Relaxed structures from a DFT study of SiI4 adsorbed on Mo/Si-terminated tetragonal MoSi2(110)

They can include metastable forms and reference structures, such as a clean host or a free molecule. Learned potentials proposed many of the starting structures, and made any amorphous part.

A slab (I4Mo28Si57), relaxed in rev-vdW-DF2 with the first 42 atoms held:
89
Lattice="12.0174 0 0 -6.0044 10.4182 0 0 0 25" pbc="T T F"
Si 10.746 0.245 6
Mo 8.155 0.744 6
Si 5.564 1.243 6
Si 3.021 1.733 6
Mo 0.43 2.232 6
Si 9.857 2.732 6
Si 7.314 3.222 6
Mo 4.723 3.721 6
Si 2.132 4.22 6
Si -0.411 4.71 6
Mo -3.002 5.209 6
Si 6.424 5.708 6
Si 3.881 6.198 6
Mo 1.29 6.697 6
Si -1.301 7.197 6
Si -3.844 7.686 6
Mo 5.583 8.186 6
Si 2.992 8.685 6
Si 0.449 9.175 6
Mo -2.142 9.674 6
Si -4.733 10.173 6
Mo 0 0 8.274
Si 9.426 0.499 8.274
Si 6.884 0.989 8.274
Mo 4.293 1.488 8.274
Si 1.702 1.988 8.274
Si -0.841 2.477 8.274
Mo 8.585 2.977 8.274
Si 5.994 3.476 8.274
Si 3.451 3.966 8.274
Mo 0.86 4.465 8.274
Si -1.731 4.964 8.274
Si 7.744 5.454 8.274
Mo 5.153 5.953 8.274
Si 2.562 6.452 8.274
Si 0.019 6.942 8.274
Mo -2.572 7.441 8.274
Si 6.854 7.941 8.274
Si 4.312 8.431 8.274
Mo 1.721 8.93 8.274
Si -0.871 9.429 8.274
Si -3.413 9.919 8.274
Mo 8.157 0.755 10.522
Mo 0.428 2.235 10.509
Mo 9.015 5.196 10.522
Mo 1.284 6.697 10.507
Mo 5.579 8.179 10.519
Mo -2.142 9.683 10.521
Si 10.744 0.246 10.559
Si 5.563 1.252 10.58
Si 3.015 1.734 10.574
Si 9.86 2.73 10.569
Si 7.306 3.224 10.612
Mo 4.72 3.721 10.556
Si 2.13 4.222 10.563
Si -0.412 4.71 10.567
Si 6.422 5.699 10.58
Si 3.874 6.199 10.572
Si -1.3 7.197 10.557
Si -3.845 7.685 10.554
Si 2.99 8.684 10.564
Si 0.446 9.177 10.56
Si -4.732 10.173 10.563
Mo 0.865 4.472 12.721
Mo -2.576 7.436 12.703
Mo 1.714 8.937 12.712
Mo 6.008 10.414 12.708
Si 9.407 0.467 12.81
Si 6.9 0.985 12.796
Mo 4.274 1.458 12.775
Si 1.654 1.987 12.814
Si -0.808 2.478 12.818
Mo 8.619 2.971 12.784
Si 3.473 3.963 12.808
Si -1.734 4.993 12.811
Si 7.767 5.46 12.797
Mo 5.147 5.985 12.77
Si 2.524 6.468 12.805
Si 0.038 6.941 12.819
Si 6.848 7.971 12.809
Si 4.331 8.456 12.811
Si -0.894 9.392 12.809
Si -3.402 9.889 12.811
Si 5.979 3.473 13.108
I 4.275 1.364 15.593
I 8.717 2.946 15.618
I 5.179 6.061 15.587
Si 6.025 3.461 15.727
I 6.014 3.469 18.288
